Relaxed structures: Pb3Ag2Zn2P4

In Pb3Ag2Zn2P4, every Ag atom was replaced by Cu, In or Au. Each began in the structure of Pb3Ag2Zn2P4, and the atoms and the lattice relaxed within its symmetry.

Pb3Cu2Zn2P4 (P-3m1), relaxed in PBEsol (Quantum ESPRESSO):
{"group": "P-3m1", "cell": {"a": 3.97, "c": 15.662}, "sites": [["Cu", "2d", "1/3", "2/3", 0.134], ["P", "2d", "1/3", "2/3", 0.3968], ["P", "2d", "1/3", "2/3", 0.862], ["Pb", "1a", 0, 0, 0], ["Pb", "2c", 0, 0, 0.2702], ["Zn", "2d", "1/3", "2/3", 0.5578]]}

Pb3In2Zn2P4 (P-3m1), relaxed in PBEsol (Quantum ESPRESSO):
{"group": "P-3m1", "cell": {"a": 3.986, "c": 17.889}, "sites": [["In", "2d", "1/3", "2/3", 0.1263], ["P", "2d", "1/3", "2/3", 0.4093], ["P", "2d", "1/3", "2/3", 0.8014], ["Pb", "1a", 0, 0, 0], ["Pb", "2c", 0, 0, 0.3007], ["Zn", "2d", "1/3", "2/3", 0.5503]]}

Pb3Au2Zn2P4 (P-3m1), relaxed in PBEsol (Quantum ESPRESSO):
{"group": "P-3m1", "cell": {"a": 4.125, "c": 15.767}, "sites": [["Au", "2d", "1/3", "2/3", 0.1322], ["P", "2d", "1/3", "2/3", 0.4], ["P", "2d", "1/3", "2/3", 0.8531], ["Pb", "1a", 0, 0, 0], ["Pb", "2c", 0, 0, 0.2788], ["Zn", "2d", "1/3", "2/3", 0.5574]]}

Pb3In2Zn2P4 (P-3m1), held on the lattice of Pb3Ag2Zn2P4, relaxed in r2SCAN (VASP):
{"group": "P-3m1", "cell": {"a": 4.23, "c": 15.481}, "sites": [["In", "2d", "1/3", "2/3", 0.121], ["P", "2d", "1/3", "2/3", 0.4036], ["P", "2d", "1/3", "2/3", 0.809], ["Pb", "1a", 0, 0, 0], ["Pb", "2c", 0, 0, 0.2962], ["Zn", "2d", "1/3", "2/3", 0.5578]]}

Pb3In2Zn2P4 (P-3m1), held on the lattice of Pb3Ag2Zn2P4, relaxed in PBEsol (Quantum ESPRESSO):
{"group": "P-3m1", "cell": {"a": 4.183, "c": 15.306}, "sites": [["In", "2d", "1/3", "2/3", 0.1213], ["P", "2d", "1/3", "2/3", 0.4023], ["P", "2d", "1/3", "2/3", 0.8089], ["Pb", "1a", 0, 0, 0], ["Pb", "2c", 0, 0, 0.2962], ["Zn", "2d", "1/3", "2/3", 0.5585]]}
